Relaxed structures from a DFT study of an interstitial O2 molecule in amorphous In-Ga-Zn oxide (In:Ga:Zn = 2:3:1)

They can include metastable forms and reference structures, such as a clean host or a free molecule. Learned potentials proposed many of the starting structures, and made any amorphous part.

A periodic cell (Ga36In24O104Zn12, charge -2), relaxed in r2SCAN:
176
Lattice="12.9229 0 0 0 12.9229 0 0 0 12.9229" pbc="T T T"
O 10.387 7.001 0.128
O 7.437 8.391 0.099
O 3.595 2.467 0.186
Ga 2.786 4.172 0.219
Zn 6.438 4.758 0.304
O 1.024 4.634 0.4
O 1.91 7.743 0.509
Zn 1.275 11.406 0.64
Ga 9.623 4.338 0.843
O 8.148 5.567 0.835
O 8.624 2.77 0.901
O 10.864 5.818 0.854
Zn 10.351 11.682 0.873
Ga 12.115 8.883 0.972
O 6.257 1.185 1.071
O 5.689 10.977 1.121
O 3.748 12.687 1.143
O 1.117 0.343 1.217
Ga 2.9 9.149 1.184
O 10.448 9.71 1.21
O 11.658 2.234 1.326
Ga 7.05 12.365 1.266
Ga 2.717 1.237 1.36
Zn 4.71 6.6 1.445
O 8.835 12.741 1.641
O 3.351 5.212 1.697
O 4.448 8.428 1.696
In 1.16 6.224 1.806
In 6.44 9.111 1.785
O 0.14 10.297 1.808
Ga 7.201 2.486 1.95
O 6 3.878 2.024
Ga 12.526 0.818 2.056
O 12.45 7.551 2.167
O 2.548 2.587 2.61
O 2.766 10.374 2.6
O 11.367 12.385 2.581
Zn 7.914 6.081 2.721
O 8.111 9.977 2.708
O 9.872 4.386 2.844
O 6.385 7.208 2.755
Ga 9.671 9.105 2.831
O 12.849 4.621 2.907
In 4.475 11.579 2.904
Zn 11.421 3.136 2.992
In 4.162 3.818 3.136
In 11.2 6.159 3.065
O 6.493 12.438 3.169
O 9.41 7.296 3.363
In 9.539 0.332 3.49
Ga 12.348 10.779 3.485
O 0.226 1.777 3.573
O 7.86 1.952 3.617
O 1.883 7.16 3.627
Ga 1.125 3.428 3.697
Zn 2.316 9.15 3.968
O 5.664 9.97 3.962
O 10.846 9.831 4.089
O 4.169 0.337 4.233
Zn 7.349 10.924 4.219
O 10.535 1.947 4.44
O 4.718 5.843 4.392
In 6.134 1.059 4.539
O 2.502 4.346 4.54
In 5.491 7.967 4.514
In 8.943 3.451 4.646
O 7.524 5.185 4.554
O 5.379 3.041 4.693
Ga 2.949 6.209 4.769
O 0.609 9.649 4.802
O 12.668 12.076 4.8
O 11.983 6.385 4.989
O 8.666 12.151 5.016
Ga 5.907 4.68 5.329
O 3.593 8.351 5.285
In 12.46 1.217 5.439
O 0.04 3.482 5.571
In 8.62 6.708 5.631
O 9.908 5 5.701
O 8.71 8.77 5.744
In 0.468 7.675 5.757
O 2.809 11.072 5.893
Ga 0.99 11.31 5.935
In 3.296 0.558 6.028
Ga 11.753 4.901 6.155
In 10.598 9.536 6.184
O 6.519 7.566 6.326
O 2.085 6.225 6.381
O 1.298 0.42 6.496
O 6.437 0.489 6.534
O 8.049 3.096 6.596
In 1.67 4.106 6.82
Ga 3.334 9.49 6.764
Ga 8.56 12.12 6.844
O 3.186 2.596 6.886
O 5.451 4.976 7.052
O 7.137 10.858 7.067
O 12.002 8.413 7.154
O 11.644 0.947 7.339
Ga 7.521 9.014 7.313
O 10.11 11.204 7.329
O 1.752 8.643 7.374
O 12.841 5.635 7.468
O 0.049 10.935 7.511
O 10.945 3.768 7.559
Ga 9.147 4.255 7.613
Ga 7.223 1.773 7.655
O 8.438 5.991 7.689
Ga 5.594 11.815 7.719
Ga 5.719 6.601 7.926
O 4.655 10.155 7.892
O 4.028 12.905 7.889
O 8.688 0.656 8.03
O 4.087 7.515 8.096
Ga 2.358 6.842 8.213
Zn 1.977 1.224 8.346
O 9.113 8.945 8.337
Ga 12.2 12.384 8.29
Ga 11.932 2.493 8.365
O 0.795 2.803 8.406
In 4.37 3.611 8.396
Ga 0.209 9.27 8.494
O 2.598 4.917 8.654
O 6.227 2.694 8.867
O 6.664 8.012 8.871
Ga 12.456 6.035 9.201
Ga 9.937 10.513 9.154
O 6.152 12.683 9.264
O 0.729 0.017 9.396
O 8.982 3.788 9.415
In 8.805 7.161 9.418
O 0.937 7.258 9.495
Ga 9.718 0.753 9.611
O 3.36 2.091 9.65
O 5.405 5.385 9.62
In 4.807 8.946 9.628
O 11.534 9.591 9.633
O 10.892 12.225 9.603
Ga 4.408 0.506 9.771
O 1.499 9.833 9.823
O 11.143 1.933 9.941
O 10.91 6.779 9.86
O 8.403 11.118 10.036
In 7.121 4.16 10.235
O 12.515 4.535 10.232
In 1.555 3.625 10.278
Ga 1.616 11.565 10.394
Zn 10.621 3.959 10.476
O 3.349 12.094 10.57
O 3.565 7.656 10.766
Ga 7.273 12.654 10.775
O 8.49 1.129 10.896
Ga 11.15 8.301 10.936
O 8.065 5.982 10.996
Ga 4.333 5.991 11.064
O 5.61 10.124 11.096
O 9.299 8.463 11.198
In 12.457 0.613 11.331
O 3.042 4.696 11.393
In 1.661 8.396 11.394
O 5.39 0.483 11.482
In 7.672 9.876 11.588
O 0.683 2.311 11.678
O 0.522 11.79 11.823
O 6.229 3.368 11.913
O 12.531 8.577 12.107
O 10.532 3.547 12.316
In 4.447 11.49 12.324
O 7.531 11.809 12.42
O 10.838 0.121 12.516
Ga 8.554 7.005 12.502
Ga 5.31 1.938 12.571
O 5.289 6.122 12.601
O 2.695 10.214 12.613
Zn 9.619 1.577 12.675
Zn 12.482 3.444 12.864

A periodic cell (Ga36In24O104Zn12, charge -2), relaxed in HSE06:
176
Lattice="12.9229 0 0 0 12.9229 0 0 0 12.9229" pbc="T T T"
O 10.372 6.986 0.136
O 7.455 8.384 0.117
O 3.609 2.452 0.178
Ga 2.799 4.154 0.202
Zn 6.462 4.711 0.3
O 1.045 4.642 0.389
O 1.872 7.768 0.476
Zn 1.284 11.431 0.638
O 8.638 2.774 0.926
Ga 9.624 4.345 0.87
O 8.144 5.567 0.851
O 10.842 5.836 0.857
Zn 10.36 11.72 0.873
Ga 12.15 8.9 0.973
O 6.274 1.184 1.075
Ga 2.906 9.149 1.14
O 5.704 10.998 1.122
O 1.135 0.362 1.241
O 10.487 9.735 1.205
O 3.747 12.671 1.162
O 11.704 2.255 1.35
Ga 7.061 12.367 1.277
Ga 2.743 1.234 1.366
Zn 4.701 6.597 1.4
O 4.51 8.441 1.384
O 3.376 5.185 1.671
O 8.84 12.738 1.674
In 1.173 6.23 1.771
In 6.425 9.11 1.775
O 0.167 10.309 1.826
Ga 7.217 2.473 1.967
O 6.01 3.855 2.025
Ga 12.549 0.836 2.08
O 12.465 7.543 2.142
O 2.589 2.586 2.612
O 2.832 10.29 2.615
O 11.381 12.411 2.589
Zn 7.883 6.14 2.721
O 8.108 9.95 2.672
O 6.313 7.219 2.764
Ga 9.68 9.11 2.79
O 9.907 4.392 2.853
O 12.881 4.625 2.899
In 4.488 11.563 2.895
Zn 11.447 3.149 3.013
In 4.185 3.837 3.133
In 11.212 6.174 3.05
O 6.492 12.444 3.181
O 9.423 7.31 3.336
In 9.539 0.334 3.512
O 2.02 7.14 3.495
Ga 12.332 10.805 3.467
O 0.257 1.79 3.602
O 7.874 1.962 3.637
Ga 1.16 3.433 3.658
O 5.66 9.932 3.916
Zn 2.265 9.093 3.968
O 10.837 9.854 4.061
Zn 7.354 10.907 4.172
O 4.196 0.277 4.281
O 10.549 1.942 4.44
O 4.709 5.835 4.425
In 6.135 1.064 4.546
O 2.514 4.333 4.543
In 5.468 7.963 4.544
In 8.968 3.471 4.639
O 7.537 5.21 4.558
O 5.398 3.047 4.68
Ga 2.93 6.214 4.763
O 0.593 9.608 4.838
O 12.699 12.076 4.788
O 12.028 6.387 4.948
O 8.718 12.069 4.988
Ga 5.92 4.685 5.328
O 3.569 8.334 5.319
In 12.483 1.223 5.449
O 0.05 3.51 5.603
In 8.644 6.703 5.639
O 9.944 5.02 5.675
O 8.686 8.747 5.753
In 0.371 7.67 5.897
Ga 0.963 11.258 5.933
In 3.28 0.457 6.043
O 2.773 11.03 5.984
In 10.513 9.651 6.129
Ga 11.781 4.935 6.155
O 6.489 7.561 6.337
O 2.048 6.203 6.365
O 1.298 0.422 6.514
O 6.676 0.509 6.475
O 8.104 3.158 6.591
In 1.74 4.055 6.757
Ga 3.274 9.419 6.826
Ga 8.413 12.196 6.804
O 3.213 2.541 6.875
O 5.465 4.954 7.055
O 7.053 10.825 7.059
O 11.892 8.547 7.15
O 11.668 1.005 7.34
Ga 7.492 8.988 7.313
O 9.959 11.231 7.321
O 1.664 8.609 7.434
O 12.764 5.833 7.452
O 0.003 10.997 7.51
Ga 7.295 1.833 7.637
O 10.977 3.844 7.585
Ga 9.182 4.298 7.622
O 8.501 6.029 7.683
Ga 5.559 11.669 7.836
O 4.147 12.886 7.841
Ga 5.661 6.588 7.917
O 4.566 10.081 7.993
O 8.711 0.692 8.051
O 4.024 7.477 8.11
Ga 2.31 6.781 8.224
Zn 1.98 1.254 8.347
Ga 12.223 12.463 8.31
Ga 11.942 2.55 8.376
O 0.808 2.832 8.388
In 4.382 3.566 8.381
O 9.032 8.958 8.377
Ga 0.11 9.371 8.492
O 2.599 4.862 8.606
O 6.248 2.694 8.84
O 6.615 7.963 8.873
Ga 9.888 10.543 9.12
Ga 12.419 6.062 9.218
O 6.158 12.621 9.304
O 0.753 0.035 9.412
O 8.965 3.806 9.409
In 8.796 7.172 9.431
Ga 9.728 0.76 9.61
O 3.398 2.043 9.618
O 5.38 5.35 9.611
O 0.991 7.134 9.593
O 11.472 9.621 9.64
O 10.893 12.239 9.574
In 4.818 8.878 9.692
Ga 4.431 0.475 9.772
O 1.405 9.831 9.841
O 11.151 1.942 9.932
O 10.899 6.818 9.891
O 8.408 11.125 10.078
In 7.105 4.166 10.223
O 12.468 4.512 10.161
In 1.519 3.668 10.253
Ga 1.619 11.559 10.414
Zn 10.588 3.948 10.496
O 3.365 12.052 10.54
O 3.57 7.634 10.805
Ga 7.303 12.635 10.792
O 8.506 1.118 10.905
O 8.057 5.982 10.991
Ga 11.116 8.342 10.955
Ga 4.322 5.956 11.056
O 5.625 10.102 11.113
O 9.273 8.464 11.212
In 12.468 0.646 11.337
O 3.023 4.666 11.368
In 1.629 8.352 11.362
O 5.382 0.457 11.498
O 0.679 2.345 11.65
In 7.676 9.875 11.62
O 0.531 11.841 11.83
O 6.269 3.325 11.898
O 12.511 8.604 12.101
O 10.535 3.559 12.338
In 4.455 11.47 12.325
O 7.554 11.805 12.441
O 10.856 0.161 12.517
Ga 8.547 6.995 12.502
Ga 5.327 1.92 12.57
O 5.287 6.035 12.577
O 2.678 10.257 12.605
Zn 9.612 1.603 12.654
Zn 12.492 3.45 12.879
